Relaxed structures: amorphous SiO2/HfO2 with an oxide layer of 50% Nd and 50% Sm

Each slab has the added oxide between SiO2 below and HfO2 above. Learned potentials melted, quenched and relaxed it. DFT then relaxed only its middle, for up to 12 steps.

A slab (Hf24Nd4O108Si24Sm4), relaxed in r2SCAN:
164
Lattice="10.5 0 0 0 10.5 0 0 0 29" pbc="T T F"
O 4.016 4.548 5.105
O 1.372 5.433 5.224
O 9.2 5.596 5.176
O 5.059 8.904 5.185
O 6.581 5.103 5.311
O 3.246 7.139 5.284
O 7.426 7.683 5.35
O 7.062 10.428 5.423
O 5.934 2.507 5.468
O 8.515 2.015 5.572
O 2.529 9.743 5.563
O 0.161 3.307 5.744
Si 2.9 5.617 5.692
Si 5.436 4.038 5.776
Si 7.759 6.128 5.759
O 0.315 0.647 5.874
Si 0.003 4.905 5.897
Si 3.629 8.592 5.856
Si 6.535 8.962 5.851
Si 7.073 1.446 6.002
Si 9.963 1.967 6.274
Si 1.467 10.311 6.647
O 2.956 5.472 7.317
O 5.168 4.098 7.391
O 7.894 6.068 7.37
O 0.84 8.974 7.366
O 10.377 5.223 7.496
O 3.792 8.636 7.492
O 6.391 8.9 7.49
O 7.075 1.338 7.62
O 2.117 0.875 7.721
O 9.82 1.981 7.894
O 5.305 6.587 7.851
Si 4.356 5.309 8.115
O 4.625 1.343 8.2
Si 5.158 8.145 8.233
O 9.057 9.932 8.226
Si 9.157 5.873 8.349
Si 8.802 0.951 8.609
Si 10.261 8.835 8.607
O 9.77 7.335 8.68
Si 3.123 1.386 8.836
Si 5.968 1.95 8.839
O 2.724 2.895 9.142
O 6.575 3.419 9.127
O 8.688 4.927 9.583
O 3.904 5.125 9.638
O 5.391 8.159 9.839
O 0.341 9.334 10.02
O 3.239 0.428 10.113
O 6.197 1.179 10.228
O 8.672 1.284 10.153
Si 7.266 4.428 10.243
Si 3.01 3.957 10.367
O 6.388 5.697 10.677
O 8.023 7.676 10.656
Si 6.472 7.393 10.877
O 1.643 4.278 11.074
Si 7.426 1.658 11.212
O 4.165 3.207 11.291
O 7.547 3.299 11.416
Si 2.706 0.337 11.629
O 1.107 0.885 11.6
Si 0.635 9.743 11.571
O 2.211 9.31 11.931
O 6.21 7.816 12.406
O 7.313 0.921 12.596
O 3.776 0.983 12.64
O 10.053 9.292 12.622
Si 4.059 2.624 12.812
Sm 0.507 3.468 12.88
Nd 8.721 7.187 12.891
O 2.729 3.282 13.434
O 10.144 5.427 13.523
O 5.35 2.816 13.738
O 9.141 2.686 13.915
Nd 6.061 9.541 14
Hf 7.273 2.351 14.402
O 7.224 5.565 14.459
O 1.224 1.125 14.551
O 8.393 8.489 14.721
Nd 9.754 10.411 14.827
O 4.007 9.726 15.089
O 7.372 0.614 15.203
Nd 2.923 4.211 15.494
Si 6.136 6.126 15.524
O 5.993 7.769 15.459
Sm 9.217 4.916 15.572
O 4.571 5.737 15.599
Hf 2.533 0.326 15.739
O 1.006 9.294 15.865
O 0.693 3.812 16.003
O 7.696 3.252 16.146
O 3.489 2.168 16.427
Sm 4.155 8.085 16.891
O 6.775 5.996 17.052
Sm 7.766 8.173 17.097
O 9.77 7.008 17.334
O 2.209 7.055 17.463
O 9.439 9.726 17.542
O 2.663 9.829 17.612
Hf 0.711 8.41 17.711
O 5.896 9.316 17.689
O 2.565 4.435 17.828
O 9.387 4.491 17.867
Hf 0.681 3.378 18.004
Hf 7.817 3.072 18.138
O 5.84 3.746 18.059
O 9.733 1.997 18.344
Hf 4.003 2.968 18.325
O 7.378 1.269 18.826
O 2.015 2.015 18.752
O 4.427 6.708 18.861
Hf 9.272 0.241 19.235
O 4.47 1.31 19.224
Hf 6.061 5.579 19.169
Hf 2.526 5.935 19.236
Hf 9.514 5.964 19.301
O 7.696 6.829 19.26
Hf 5.946 10.37 19.323
Hf 2.631 0.223 19.382
O 0.73 7.075 19.511
O 0.7 9.821 19.584
O 0.73 4.49 19.715
O 7.728 4.277 19.796
O 4.117 4.359 19.849
O 7.763 9.504 19.833
O 4.163 9.425 19.877
O 2.466 0.281 21.45
O 5.968 0.28 21.447
O 2.467 5.529 21.438
O 5.969 5.53 21.437
O 9.467 5.529 21.436
O 9.465 0.28 21.452
O 2.467 3 21.637
O 5.964 3.001 21.638
O 9.465 3.002 21.638
O 2.467 8.255 21.642
O 5.965 8.254 21.641
O 9.467 8.254 21.642
Hf 0.717 4.115 21.919
Hf 4.216 4.114 21.921
Hf 7.715 4.116 21.919
Hf 0.717 9.368 21.934
Hf 4.217 9.367 21.932
Hf 7.716 9.368 21.933
Hf 2.466 1.531 23.032
Hf 5.966 1.529 23.031
Hf 9.465 1.533 23.033
Hf 2.466 6.776 23.024
Hf 5.965 6.777 23.024
Hf 9.465 6.775 23.024
O 0.717 0.235 23.409
O 4.22 0.233 23.406
O 7.714 0.234 23.408
O 0.716 2.677 23.448
O 7.714 2.677 23.45
O 0.716 5.481 23.394
O 4.217 5.48 23.394
O 7.719 5.481 23.394
O 4.214 2.675 23.452
O 0.716 7.921 23.453
O 4.215 7.921 23.454
O 7.714 7.921 23.452

A slab (Hf24Nd4O108Si24Sm4), relaxed in r2SCAN:
164
Lattice="10.5 0 0 0 10.5 0 0 0 29" pbc="T T F"
O 6.726 3.791 5.036
O 4.233 2.712 5.106
O 1.91 1.123 5.495
O 9.252 4.657 5.532
Si 5.255 3.833 5.721
O 4.84 5.424 5.7
O 0.233 6.815 5.849
O 0.331 9.541 5.871
Si 3.357 1.663 6.022
Si 7.985 3.82 6.064
O 4.16 0.255 6.25
O 8.543 8.26 6.325
O 8.288 2.269 6.382
Si 10.364 5.351 6.487
Si 10.164 8.204 6.484
Si 1.011 0.326 6.597
O 1.026 4.237 6.63
O 6.202 9.382 6.724
O 4.175 7.852 6.856
Si 4.406 6.244 7.065
Si 4.647 9.438 7.103
O 10.489 1.35 7.302
O 2.946 2.609 7.303
O 5.408 3.419 7.318
Si 7.622 9.087 7.378
O 7.623 4.59 7.454
O 3.037 5.492 7.456
Si 8.918 1.454 7.621
Si 2.288 4.052 7.631
O 8.337 10.475 7.714
O 1.908 10.267 7.821
O 9.9 5.67 8.02
O 10.433 8.205 8.098
Si 6.268 4.406 8.307
O 5.475 5.844 8.274
O 4.267 9.809 8.644
O 7.386 8.302 8.763
O 8.599 2.178 9.018
Si 10.288 6.881 9.025
O 1.821 3.831 9.135
Si 2.768 10.088 9.15
O 6.279 3.882 9.773
O 0.967 6.209 9.977
O 2.369 8.777 10.038
O 2.806 0.859 10.129
O 9.079 7.035 10.158
Si 8.022 8.305 10.247
Si 1.119 4.605 10.321
Si 9.072 2.685 10.514
O 10.114 4.001 10.565
O 8.927 9.586 10.586
O 9.768 1.4 11.167
O 4.408 7.412 11.218
O 6.91 8.216 11.399
Si 3.17 8.427 11.403
Si 3.456 0.885 11.626
O 8.036 3.235 11.622
O 2.062 4.267 11.582
O 4.761 1.729 11.798
Sm 5.796 3.622 11.842
Si 9.348 10.489 11.867
O 3.72 9.814 12.093
O 6.5 5.878 12.162
Si 5.759 7.327 12.163
O 2.153 7.894 12.521
O 0.346 10.062 12.466
O 2.281 1.447 12.587
Nd 8.657 5.342 12.564
Si 2.57 4.447 13.11
O 9.996 7.223 13.101
O 4.146 4.774 13.169
O 8.424 10.383 13.157
Si 1.023 0.781 13.344
Si 1.051 7.204 13.465
O 1.561 5.677 13.585
O 5.358 7.691 13.684
O 0.013 1.892 13.873
O 7.448 4.283 14.209
O 2.155 3.532 14.334
O 1.572 -0.001 14.678
Sm 9.698 9.204 14.772
Nd 3.511 9.012 14.927
O 1.293 7.752 14.976
Nd 5.499 5.538 15.096
Nd 8.794 2.5 15.167
Sm 2.254 1.948 15.836
O 4.007 0.469 15.997
Sm 1.918 5.435 15.954
O 3.948 7.064 16.015
O 9.235 0.389 16.095
O 10.312 3.928 16.101
O 3.947 4.096 16.119
O 8.864 7.792 16.184
O 8.49 2.355 17.686
O 5.699 5.649 17.717
O 3.013 9.088 17.675
O 0.631 2.004 17.755
O 8.457 5.566 17.84
O 0.539 5.816 17.783
O 5.586 9.134 17.809
O 3.176 2.172 17.884
O 5.668 2.175 17.863
Hf 9.575 7.326 17.911
O 0.133 9.194 17.895
Hf 4.331 0.375 18.014
Hf 9.692 0.554 18.003
O 3.111 5.648 17.973
Hf 4.335 3.899 18.143
Hf 9.671 3.993 18.075
Hf 4.243 7.419 18.078
O 8.04 0.259 19.134
O 8.052 7.635 19.204
Hf 7.018 2.193 19.305
Hf 6.995 5.644 19.305
Hf 1.648 9.143 19.331
Hf 1.801 2.121 19.439
Hf 6.771 9.17 19.424
O 2.864 0.334 19.513
Hf 1.747 5.708 19.471
O 8.112 3.901 19.614
O 2.858 7.475 19.622
O 2.879 3.89 19.656
O 5.577 0.422 19.823
O 0.33 0.462 19.845
O 0.356 3.922 19.755
O 5.626 3.972 19.796
O 0.323 7.389 19.831
O 5.565 7.37 19.8
O 1.477 2.174 21.493
O 6.727 2.176 21.492
O 1.474 5.664 21.494
O 6.726 5.666 21.494
O 1.473 9.165 21.49
O 6.722 9.17 21.488
O 4.199 2.167 21.693
O 9.448 2.168 21.686
O 4.197 5.664 21.693
O 9.447 5.667 21.69
O 4.194 9.162 21.686
O 9.446 9.168 21.681
Hf 0.06 0.418 21.972
Hf 5.308 0.414 21.974
Hf 0.063 3.917 21.977
Hf 5.314 3.916 21.98
Hf 0.06 7.417 21.973
Hf 5.309 7.414 21.976
Hf 2.724 2.164 23.08
Hf 7.975 2.166 23.076
Hf 2.723 5.662 23.081
Hf 7.975 5.667 23.079
Hf 2.722 9.16 23.077
Hf 7.974 9.166 23.072
O 1.426 0.418 23.446
O 6.678 0.42 23.446
O 1.426 7.414 23.449
O 6.678 7.421 23.447
O 3.867 0.409 23.499
O 9.119 0.414 23.497
O 1.43 3.917 23.454
O 3.873 3.912 23.506
O 6.681 3.919 23.456
O 9.122 3.915 23.5
O 3.868 7.414 23.504
O 9.119 7.42 23.498

A slab (Hf24Nd4O108Si24Sm4), relaxed in r2SCAN:
164
Lattice="10.5 0 0 0 10.5 0 0 0 30" pbc="T T F"
O 2.177 1.953 5.38
O 4.917 3.121 5.642
O 10.025 1.533 5.798
O 7.594 2.522 5.894
O 1.139 9.95 5.9
O 7.888 10.375 6.027
Si 1.027 1.058 6.158
Si 3.613 2.255 6.153
O 4.228 0.771 6.327
Si 8.544 1.323 6.442
O 7.317 7.693 6.424
Si 6.32 3.353 6.479
O 6.665 4.953 6.486
O 0.892 7.412 6.638
O 9.104 5.886 6.759
O 3.289 8.769 6.778
Si 1.653 8.799 6.947
O 0.946 4.78 6.981
Si 7.343 9.203 7.027
Si 7.544 6.204 7.066
Si 0.102 6.146 7.288
Si 4.272 9.977 7.296
O 5.803 9.532 7.418
O 3.107 3.1 7.453
O 1.308 1.248 7.763
O 6.145 2.661 7.957
Si 2.081 4.221 7.988
O 8.712 1.345 8.087
O 3.034 5.487 8.343
O 8.376 9.32 8.307
O 1.35 9.315 8.488
O 7.179 6.339 8.645
O 3.615 0.023 8.681
Si 2.012 0.276 8.875
O 10.498 6.438 8.868
Si 8.544 0.18 9.211
O 5.207 4.556 9.327
O 1.395 3.789 9.439
Si 5.736 3.037 9.467
Si 8.844 6.442 9.518
Si 3.987 5.521 9.658
O 9.918 10.388 10.037
O 7.362 0.492 10.201
O 4.733 2.129 10.267
O 8.907 5.02 10.273
O 4.63 6.882 10.311
O 1.76 0.644 10.433
O 7.098 3.151 10.393
O 8.627 7.638 10.577
O 3.137 4.993 10.923
Si 1.793 4.095 11.003
Si 7.729 4.41 11.187
Si 0.333 0.347 11.257
O 6.66 5.578 11.426
Si 5.559 6.697 11.624
O 2.1 2.79 11.863
Nd 3.76 1.173 11.977
O 0.77 4.987 11.99
O 6.343 8.086 12.005
Si 8.042 8.165 12.01
Sm 7.802 1.43 12.143
O 10.139 1.519 12.087
O 3.538 9.295 12.24
O 8.42 9.676 12.379
O 0.859 9.794 12.423
O 8.145 3.804 12.592
O 1.763 7.389 12.699
Si 2.135 8.935 12.963
O 4.84 6.323 13.054
O 5.711 0.886 13.239
Si 1.352 5.921 13.224
O 8.569 7.299 13.255
O 2.652 5.086 13.743
Sm 0.932 2.495 13.861
Sm 4.792 8.568 14.079
O 3.093 1.655 14.262
Sm 8.751 5.24 14.38
Si 4.058 5.589 14.385
O 0.398 6.008 14.502
O 2.574 9.25 14.513
O 7.862 0.875 14.58
Nd 9.273 9.456 14.577
Si 6.27 0.952 14.76
O 9.587 3.265 14.752
O 0.348 0.634 15.132
O 4.606 4.264 15.109
O 3.975 6.895 15.309
O 5.737 10.053 15.516
O 5.721 2.108 15.725
O 6.996 5.442 15.804
O 0.369 8.552 15.891
Hf 3.443 2.512 15.996
O 1.625 3.16 16.123
O 7.809 8.172 16.101
Hf 1.629 9.985 16.33
Nd 9.828 2.425 16.743
Hf 6.178 3.894 16.738
O 9.352 5.367 16.835
Nd 0.808 6.576 16.902
Hf 6.842 9.565 17.135
O 3.55 0.862 17.298
O 8.197 0.43 17.353
Hf 7.8 6.534 17.433
O 7.637 2.915 17.636
O 4.293 3.613 17.632
O 0.713 0.688 17.706
O 2.119 8.621 17.812
O 6.191 7.921 18.127
O 9.405 7.587 18.192
O 6.174 5.335 18.27
O 2.632 6.097 18.458
Hf 4.259 5.139 18.903
Hf 7.7 1.438 19.125
O 6.26 10.307 19.086
Hf 4.155 0.993 19.256
O 9.539 2.371 19.509
Hf 0.438 0.757 19.611
O 5.814 2.309 19.555
O 2.4 1.922 19.698
Hf 2.423 7.976 19.663
O 9.06 10.267 19.771
O 3.963 9.523 19.889
Hf 9.611 8.305 19.994
Hf 5.831 8.433 20.007
O 0.694 6.863 20.212
O 4.371 6.903 20.166
O 0.962 9.401 20.151
O 7.675 7.277 20.258
O 4.157 4.29 20.792
O 0.721 4.198 21.103
O 7.706 4.254 21.055
O 7.659 1.736 21.332
O 0.648 1.746 21.435
O 4.241 1.741 21.388
Hf 2.39 3.097 21.491
Hf 5.997 3.14 21.499
Hf 9.459 3.251 21.534
O 5.947 7.659 21.947
O 2.446 7.659 21.953
O 9.46 7.655 21.951
Hf 4.217 6.125 22.149
Hf 7.722 6.123 22.149
Hf 0.717 6.122 22.151
O 2.466 5.136 22.648
O 5.967 5.139 22.646
O 2.45 10.23 22.629
O 5.956 10.231 22.617
O 9.45 10.226 22.632
O 9.466 5.132 22.657
Hf 0.696 0.828 23.176
Hf 4.198 0.831 23.166
Hf 7.699 0.83 23.178
O 2.456 2.166 23.331
O 5.955 2.166 23.334
O 9.457 2.162 23.349
Hf 2.453 8.562 23.758
Hf 5.954 8.567 23.753
Hf 9.456 8.558 23.759
O 0.707 7.307 23.896
O 4.207 7.311 23.89
O 7.707 7.313 23.887
O 0.702 9.748 24.478
O 4.209 9.753 24.469
O 7.696 9.751 24.478

A slab (Hf24Nd4O108Si24Sm4), relaxed in r2SCAN:
164
Lattice="10.5 0 0 0 10.5 0 0 0 29" pbc="T T F"
O 7.251 0.693 5.097
O 0.292 7.362 5.128
O 4.544 0.043 5.181
O 9.718 9.804 5.213
O 3.735 7.748 5.322
O 1.915 9.595 5.253
O 0.119 4.393 5.545
O 5.562 2.706 5.571
Si 5.759 1.071 5.734
Si 0.486 8.895 5.697
Si 3.477 9.357 5.703
Si 8.717 0.44 5.829
O 9.642 1.796 5.827
O 4.323 5.068 5.827
Si 0.344 5.976 6.024
Si 3.5 6.407 6.284
Si 5.507 4.121 6.443
Si 10.071 3.192 6.54
O 1.92 6.02 6.502
O 6.832 5.11 6.574
O 9.479 6.137 6.954
O 5.866 0.78 7.33
O 8.721 3.647 7.304
O 0.529 8.757 7.331
O 3.595 9.379 7.331
O 8.28 10.356 7.3
Si 8.234 5.179 7.441
O 4.152 6.838 7.711
O 6.113 8.684 7.717
O 0.654 3.058 7.756
O 5.189 3.599 7.951
Si 6.819 10.139 7.984
Si 4.563 8.34 8.135
O 0.574 0.648 8.328
Si 0.458 9.596 8.704
O 7.973 5.735 8.917
Si 0.224 2.079 8.966
O 9.236 2.178 9.469
Si 5.332 3.376 9.531
O 6.771 10.359 9.592
O 4.483 8.377 9.729
O 9.839 8.856 9.67
O 5.049 1.82 9.764
O 1.612 9.816 10.018
O 6.819 3.769 10.113
O 1.198 2.022 10.282
Si 7.624 5.167 10.374
O 4.367 4.19 10.519
Si 5.809 0.696 10.61
Si 1.198 0.551 11.008
O 6.857 6.36 11.13
O 1.494 5.911 11.217
O 8.851 4.7 11.301
Si 4.385 8.768 11.284
Si 9.662 9.058 11.309
O 4.585 10.38 11.338
O 10.101 0.174 11.461
Sm 8.797 2.362 11.586
O 8.108 8.704 11.638
O 6.716 1.322 11.769
O 3.001 8.164 11.842
Si 2.596 6.597 12.13
Si 4.261 4.262 12.15
Si 7.046 7.576 12.2
O 5.58 8.252 12.248
O 1.877 0.971 12.415
O 4.009 5.843 12.4
O 0.008 8.259 12.449
O 2.958 3.385 12.523
Sm 10.332 5.662 12.699
O 0.277 3.252 12.761
Si 1.699 2.532 13.018
O 5.466 3.825 13.135
O 1.873 6.59 13.597
O 7.501 7.035 13.643
O 8.408 1.595 13.777
Nd 6.021 1.478 13.991
Hf 1.261 8.357 14.349
O 2.94 9.536 14.356
O 1.896 2.25 14.606
O 9.098 4.652 14.709
O 6.561 9.912 14.814
Nd 6.236 5.363 15.077
O 10.162 7.125 15.091
O 0.381 10.006 15.19
Hf 8.745 2.7 15.3
Hf 2.159 0.527 15.432
Sm 8.5 8.869 15.376
O 6.864 3.096 15.463
O 1.757 5.179 15.902
O 4.249 6.343 15.925
Nd 4.894 8.856 15.855
O 4.12 0.65 16.083
Hf 10.317 5.367 16.12
O 2.191 7.876 16.135
O 6.887 7.49 16.284
Si 2.717 6.376 16.443
O 10.311 3.277 16.62
O 8.796 1.142 16.744
O 1.911 0.968 17.468
O 6.436 5.251 17.477
O 8.929 8.45 17.655
Hf 0.097 1.681 17.852
O 9.312 5.611 17.858
O 5.889 10.077 17.857
O 5.894 2.111 17.969
Hf 7.606 6.773 18.036
Hf 4.13 1.157 18.09
O 2.359 6.214 18.068
Hf 7.507 1.09 18.328
O 3.716 2.983 18.611
O 9.724 0.362 19.07
O 8.092 2.876 19.08
O 3.952 8.348 19.068
Nd 5.806 4.045 19.234
O 0.334 2.953 19.327
Sm 2.203 4.248 19.401
Hf 9.297 9.019 19.541
Hf 9.321 4.403 19.602
O 7.264 8.04 19.583
Hf 2.382 7.398 19.693
O 0.633 8.357 19.667
Hf 5.619 9.267 19.669
O 4.255 0.385 19.967
O 7.637 5.49 19.988
O 7.348 0.119 20.069
O 0.473 5.607 20.127
O 3.8 5.737 20.146
O 2.243 4.29 21.707
O 5.742 4.288 21.705
O 9.239 4.29 21.708
O 2.244 9.54 21.704
O 5.741 9.537 21.706
O 9.239 9.54 21.703
O 2.243 1.567 21.9
O 5.741 1.564 21.9
O 9.241 1.566 21.899
O 2.241 6.815 21.898
O 5.741 6.812 21.9
O 9.241 6.814 21.899
Hf 3.991 0.449 22.191
Hf 7.491 0.449 22.19
Hf 0.491 0.452 22.187
Hf 0.49 5.7 22.191
Hf 3.99 5.699 22.188
Hf 7.49 5.699 22.191
Hf 2.243 3.035 23.291
Hf 5.742 3.034 23.289
Hf 9.241 3.035 23.29
Hf 2.242 8.285 23.287
Hf 5.742 8.283 23.289
Hf 9.241 8.285 23.287
O 0.491 1.887 23.715
O 3.991 1.885 23.717
O 7.492 1.885 23.716
O 0.491 4.328 23.663
O 3.992 4.326 23.662
O 7.489 4.326 23.663
O 0.491 7.138 23.715
O 3.99 7.135 23.713
O 7.491 7.135 23.715
O 0.49 9.578 23.656
O 3.99 9.576 23.663
O 7.492 9.576 23.662

A slab (Hf24Nd4O108Si24Sm4), relaxed in r2SCAN:
164
Lattice="10.5 0 0 0 10.5 0 0 0 29" pbc="T T F"
O 6.674 5.241 5.069
O 9.338 4.465 5.21
O 5.724 2.921 5.314
O 8.583 6.984 5.299
O 5.652 0.36 5.443
O 3.814 4.537 5.524
O 0.122 8.522 5.541
O 7.84 9.416 5.537
O 0.932 2.723 5.586
Si 8.158 5.497 5.699
O 5.369 8.294 5.689
O 1.144 0.239 5.784
Si 5.435 4.437 5.768
O 3.397 1.702 5.877
O 3.029 6.829 5.906
Si 9.041 8.372 5.955
Si 5.002 1.686 6.059
Si 6.322 9.556 6.103
Si 0.051 3.935 6.164
Si 1.845 1.586 6.286
O 1.177 5.092 6.386
O 2.973 9.179 6.431
Si 1.333 9.261 6.388
Si 2.759 5.348 6.487
Si 4.019 7.942 6.521
O 5.596 4.886 7.33
O 8.157 5.403 7.327
O 5.412 1.902 7.605
O 9.838 3.473 7.559
O 8.956 8.503 7.577
O 6.14 9.698 7.721
O 1.737 1.59 7.906
O 0.969 8.95 7.944
O 4.577 7.365 7.958
O 3.217 5.222 8.07
Si 8.679 4.283 8.377
Si 4.744 5.787 8.383
O 9.903 0.354 8.639
Si 9.995 9.21 8.589
O 7.448 3.324 8.835
Si 6.132 2.396 8.91
Si 0.774 1.215 9.165
Si 5.946 9.941 9.308
O 6.523 0.989 9.664
O 4.951 3.103 9.704
O 9.415 4.855 9.68
O 4.373 9.878 9.725
O 5.166 5.609 9.935
O 0.173 2.455 10.056
O 9.602 8.707 10.073
O 1.841 0.468 10.154
O 6.933 9.064 10.241
Si 10.31 3.942 10.696
Si 3.319 0.081 10.832
Si 4.958 4.235 10.854
O 1.133 4.748 11.109
Si 8.367 9.068 11.123
O 4.165 1.216 11.55
O 3.577 4.231 11.636
O 8.529 0.101 11.694
O 6.152 3.844 11.858
O 2.831 9.48 11.943
O 9.402 3.621 11.981
Sm 6.356 1.277 12.059
Si 2.117 4.27 12.339
O 8.301 8.004 12.317
Sm 9.974 1.532 12.815
O 1.442 2.939 13.019
Nd 7.719 4.673 13.299
O 6.094 10.002 13.391
Si 2.465 9.63 13.519
O 7.77 2.175 13.569
O 2.289 5.286 13.573
O 1.017 10.38 13.811
O 6.327 6.356 14.062
O 2.382 8.126 14.115
O 3.6 0.061 14.255
Nd 7.399 8.307 14.399
Nd 4.093 6.663 14.586
Si 5.135 10.284 14.713
O 9.769 1.715 15.134
Nd 1.264 3.893 15.303
O 5.883 1.072 15.407
O 5.202 8.83 15.442
O 7.6 4.042 15.452
O 10.098 5.446 15.526
Hf 7.682 2.096 15.596
O 9.355 9.032 15.681
Hf 0.602 0.291 15.838
Sm 0.762 7.352 15.765
O 2.735 5.613 16.05
O 1.96 1.671 16.272
O 1.94 9.362 16.462
Sm 8.367 5.302 17.279
O 7.286 7.476 17.264
O 8.013 0.934 17.391
O 10.276 10.433 17.645
O 4.357 3.685 17.713
O 1.781 3.815 17.726
O 4.433 7.167 17.68
O 9.838 7.316 17.687
Hf 8.656 9.007 17.725
O 4.103 0.245 17.843
O 9.536 3.236 17.846
O 7.165 3.312 17.825
Hf 3.097 2.095 17.922
O 1.892 7.148 17.856
Hf 3.178 8.837 17.943
Hf 3.062 5.436 18.104
Si 8.244 2.157 18.511
Hf 5.968 7.347 18.958
O 6.941 9.273 18.957
O 6.79 5.535 19.077
Hf 5.596 0.244 19.332
O 1.615 1.823 19.29
Hf 0.409 3.706 19.268
Hf 5.726 3.756 19.258
Hf 0.461 7.107 19.334
Hf 0.521 0.131 19.425
O 1.776 9.103 19.391
O 6.934 1.815 19.601
O 1.63 5.406 19.603
O 9.642 5.407 19.643
O 9.458 1.813 19.732
O 4.346 1.992 19.721
O 4.339 5.346 19.736
O 4.492 8.914 19.693
O 9.6 8.938 19.704
O 0.237 0.168 21.399
O 5.486 0.159 21.395
O 0.231 3.676 21.396
O 5.48 3.662 21.39
O 0.239 7.182 21.406
O 5.487 7.158 21.397
O 2.956 0.166 21.591
O 8.206 0.167 21.595
O 2.95 3.665 21.582
O 8.203 3.672 21.589
O 2.957 7.168 21.594
O 8.209 7.171 21.601
Hf 4.067 1.917 21.871
Hf 9.316 1.921 21.876
Hf 4.071 5.415 21.873
Hf 9.321 5.421 21.885
Hf 4.072 8.916 21.878
Hf 9.325 8.921 21.89
Hf 1.483 0.17 22.984
Hf 6.732 0.164 22.982
Hf 1.483 3.669 22.979
Hf 6.729 3.665 22.978
Hf 1.488 7.171 22.989
Hf 6.734 7.163 22.986
O 0.182 1.928 23.35
O 5.431 1.916 23.348
O 2.626 1.92 23.401
O 7.873 1.917 23.401
O 0.19 5.425 23.359
O 2.633 5.415 23.4
O 5.435 5.408 23.351
O 7.878 5.414 23.41
O 0.188 8.929 23.37
O 2.632 8.921 23.406
O 5.437 8.912 23.355
O 7.878 8.917 23.412

A slab (Hf24Nd4O108Si24Sm4), relaxed in r2SCAN:
164
Lattice="10.5 0 0 0 10.5 0 0 0 29" pbc="T T F"
O 9.456 5.36 5.064
O 6.75 5.894 5.085
O 4.896 7.964 5.06
O 4.37 0.25 5.36
O 1.628 4.806 5.446
O 0.571 7.324 5.36
O 4.18 5.397 5.518
O 2.514 9.02 5.461
Si 5.356 6.507 5.679
O 6.089 2.103 5.827
O 3.513 2.834 5.805
Si 0.357 5.767 5.799
Si 4.083 9.208 5.784
O 0.042 10.028 5.814
Si 8.049 5.33 5.891
Si 1.043 8.726 6.021
Si 3.06 4.377 6.119
Si 4.574 1.642 6.178
O 7.927 3.803 6.399
O 8.487 1.21 6.596
Si 7.349 2.369 6.807
Si 9.803 0.37 7.018
O 8.207 6.273 7.211
O 5.62 6.753 7.261
O 0.142 5.611 7.42
O 4.476 9.098 7.365
O 1.114 8.47 7.613
O 0.369 1.413 7.723
O 2.906 4.525 7.742
O 4.504 1.344 7.783
O 9.441 9.755 8.147
Si 4.758 7.742 8.199
O 6.78 2.412 8.343
Si 9.351 6.058 8.325
O 3.315 7.041 8.365
Si 0.017 8.71 8.771
Si 5.463 1.718 9.036
Si 2.966 5.574 8.982
O 9.562 7.45 9.082
Si 0.359 1.912 9.307
O 0.935 3.408 9.505
O 5.583 8.095 9.516
O 9.359 5.011 9.581
O 1.494 5.858 9.598
O 5.579 0.254 9.723
O 9.361 1.987 9.974
Si 0.42 4.793 10.111
O 0.833 8.973 10.109
O 4.964 2.731 10.171
O 3.921 5.085 10.179
O 1.292 1.044 10.295
Si 5.076 9.376 10.365
O 3.477 9.214 10.491
Si 4.987 4.147 11.042
O 6.411 4.909 11.031
Si 2.055 8.821 11.153
O 7.507 0.936 11.46
Si 8.887 1.776 11.525
O 0.317 5.11 11.706
O 2.082 7.34 11.82
O 5.801 9.266 11.787
Si 1.164 0.904 11.942
O 10.062 0.924 12.267
Nd 8.091 5.296 12.325
O 10.049 7.446 12.306
O 1.775 9.931 12.295
Si 6.9 10.286 12.428
O 8.637 3.065 12.489
Si 0.887 6.477 12.524
O 4.605 3.758 12.561
O 1.978 1.988 12.741
O 8.146 9.309 12.726
Si 9.267 8.381 13.403
O 6.072 0.446 13.631
Sm 3.993 1.819 13.597
O 1.192 6.006 13.985
O 8.394 7.206 14.113
O 10.22 9.201 14.373
O 7.297 4.844 14.538
Sm 8.456 2.71 14.925
O 3.831 0.206 15.259
O 3.3 3.077 15.357
Nd 5.643 9.468 15.467
O 9.692 4.588 15.592
O 7.749 10.289 15.646
Sm 1.517 4.548 15.651
O 6.466 2.544 15.768
Nd 5.181 4.439 15.794
Hf 8.396 6.107 15.774
O 10.074 1.4 16.002
Hf 9.588 9.941 16.113
O 3.281 5.929 16.196
O 6.526 6.867 16.364
O 9.566 7.778 16.758
Nd 3.148 1.328 17.106
O 5.222 10.387 17.647
O 1.381 2.857 17.741
O 1.036 0.038 17.759
Sm 6.743 1.674 17.826
O 8.633 2.988 17.795
O 4.753 2.776 17.86
O 1.294 5.424 17.908
O 8.729 0.189 17.987
O 8.409 5.769 17.998
Hf 10.24 1.757 18.142
O 5.018 5.292 18.076
Hf 3.177 6.475 18.073
Hf 6.47 6.703 18.385
Hf 10.361 6.841 18.382
O 1.747 7.89 18.483
O 4.627 7.816 18.591
O 6.996 8.425 19.226
Hf 1.486 4.022 19.548
Hf 8.443 4.206 19.499
Hf 1.326 9.596 19.484
Hf 5.107 9.578 19.454
O 6.725 3.11 19.645
Hf 4.814 3.873 19.574
O 10.028 8.38 19.608
Hf 8.478 9.681 19.646
O 10.199 3.058 19.78
O 3.221 10.339 19.785
O 3.086 2.908 19.905
O 3.145 5.493 19.905
O 6.702 0.324 20.012
O 10.258 0.423 20.027
O 10.164 5.602 20.007
O 6.792 5.628 20.057
O 1.453 4.407 21.668
O 4.96 4.407 21.67
O 8.454 4.404 21.672
O 1.453 9.656 21.668
O 4.963 9.656 21.669
O 8.454 9.655 21.672
O 1.452 1.68 21.861
O 4.955 1.681 21.863
O 8.452 1.679 21.869
O 1.455 6.931 21.86
O 4.957 6.931 21.864
O 8.455 6.93 21.866
Hf 3.205 0.567 22.152
Hf 6.704 0.564 22.157
Hf 10.202 0.565 22.155
Hf 3.205 5.817 22.152
Hf 6.706 5.814 22.156
Hf 10.204 5.816 22.154
Hf 1.454 3.151 23.25
Hf 4.955 3.151 23.252
Hf 8.454 3.15 23.255
Hf 1.456 8.401 23.251
Hf 4.958 8.401 23.253
Hf 8.457 8.4 23.255
O 3.204 4.443 23.622
O 6.704 4.441 23.629
O 10.203 4.443 23.626
O 3.206 9.693 23.621
O 6.705 9.691 23.631
O 10.205 9.693 23.627
O 3.203 2.003 23.676
O 6.702 2 23.683
O 10.205 2.002 23.68
O 6.706 7.25 23.682
O 3.206 7.253 23.677
O 10.208 7.253 23.678
